Relaxed structures: CoAl(110) on Sr-ended SrHfO3(101) (orthorhombic perovskite structure)

The metal film is strained to fit the substrate, and the learned potential PET-MAD placed it. DFT then relaxed the substrate's upper half and the film's two nearest planes, with the rest of the film rigid.

The substrate's slab alone (12 Hf, 36 O and 12 Sr atoms), relaxed in r2SCAN+rVV10:
60
Lattice="0 8.1393 0 -8.1563 0 0 0 0 30.0793" pbc="T T F"
O -6.122 2.038 5.5
O -1.865 6.107 5.634
O -4.033 4.129 5.71
O -4.033 8.087 5.711
Hf -6.05 0.064 5.914
Hf -6.05 4.012 5.914
Hf -2.015 4.103 5.939
Hf -2.015 8.111 5.939
O -8.111 0.047 6.132
O -2.011 2.037 6.119
O -8.111 4.029 6.132
O -6.13 6.108 6.062
Sr -4.105 6.106 7.646
Sr -8.143 6.106 7.68
O -5.844 0.319 7.849
Sr -8.049 2.038 7.773
O -5.843 3.756 7.849
Sr -3.907 2.037 7.86
O -2.255 4.36 7.866
O -2.254 7.851 7.866
O -1.764 2.035 9.518
O -5.722 6.105 9.631
O -8.105 4.385 9.659
O -8.106 7.824 9.66
Hf -6.075 0.005 9.916
Hf -1.977 0.008 9.923
Hf -6.074 4.066 9.915
Hf -1.978 4.063 9.923
O -6.416 2.035 10.115
O -4.029 0.301 10.154
O -4.029 3.768 10.154
O -2.215 6.104 10.237
Sr -4.144 6.105 11.825
Sr -0.018 6.105 11.783
O -1.747 0.316 11.934
O -1.747 3.755 11.934
O -6.29 4.372 11.94
O -6.291 7.838 11.94
Sr -3.909 2.035 11.977
Sr -8.016 2.035 12.051
O -5.757 2.035 13.694
O -1.584 6.105 13.735
O -4.02 4.447 13.787
O -4.02 7.763 13.787
Hf -1.986 0.013 14.013
Hf -6.056 4.091 14.027
Hf -1.986 4.058 14.013
Hf -6.056 8.119 14.027
O -8.094 0.373 14.178
O -2.408 2.035 14.175
O -8.094 3.698 14.178
O -6.368 6.105 14.372
Sr -4.003 6.105 15.809
Sr -0.236 6.105 15.838
Sr -4.096 2.036 15.936
O -5.875 0.348 16.026
Sr -7.787 2.035 15.951
O -5.875 3.724 16.026
O -2.112 4.402 16.007
O -2.112 7.808 16.007

The strained film alone (24 Al and 24 Co atoms), relaxed in r2SCAN+rVV10:
48
Lattice="0 8.1393 0 -8.1563 0 0 0 0 30.0793" pbc="T T F"
Al -7.997 3.427 18.138
Al -5.278 3.427 18.138
Al -2.56 3.427 18.138
Al -7.997 7.496 18.138
Al -5.278 7.496 18.138
Al -2.56 7.496 18.138
Co -6.637 1.39 18.302
Co -3.918 1.39 18.302
Co -1.2 1.39 18.302
Co -6.637 5.46 18.302
Co -3.918 5.46 18.302
Co -1.2 5.46 18.302
Al -7.998 1.388 20.22
Al -5.279 1.388 20.22
Al -2.561 1.388 20.22
Al -7.998 5.458 20.22
Al -5.279 5.458 20.22
Al -2.561 5.458 20.22
Co -6.638 3.423 20.252
Co -3.919 3.423 20.252
Co -1.2 3.423 20.252
Co -6.638 7.492 20.252
Co -3.919 7.492 20.252
Co -1.2 7.492 20.252
Co -6.638 1.389 22.226
Co -3.919 1.389 22.226
Co -1.201 1.389 22.226
Al -7.997 3.424 22.226
Al -5.279 3.424 22.226
Al -2.56 3.424 22.226
Co -6.638 5.458 22.226
Co -3.919 5.458 22.226
Co -1.201 5.458 22.226
Al -7.997 7.493 22.226
Al -5.279 7.493 22.226
Al -2.56 7.493 22.226
Al -7.997 1.389 24.218
Al -5.279 1.389 24.218
Al -2.56 1.389 24.218
Co -6.638 3.424 24.218
Co -3.919 3.424 24.218
Co -1.201 3.424 24.218
Al -7.997 5.458 24.218
Al -5.279 5.458 24.218
Al -2.56 5.458 24.218
Co -6.638 7.493 24.218
Co -3.919 7.493 24.218
Co -1.201 7.493 24.218
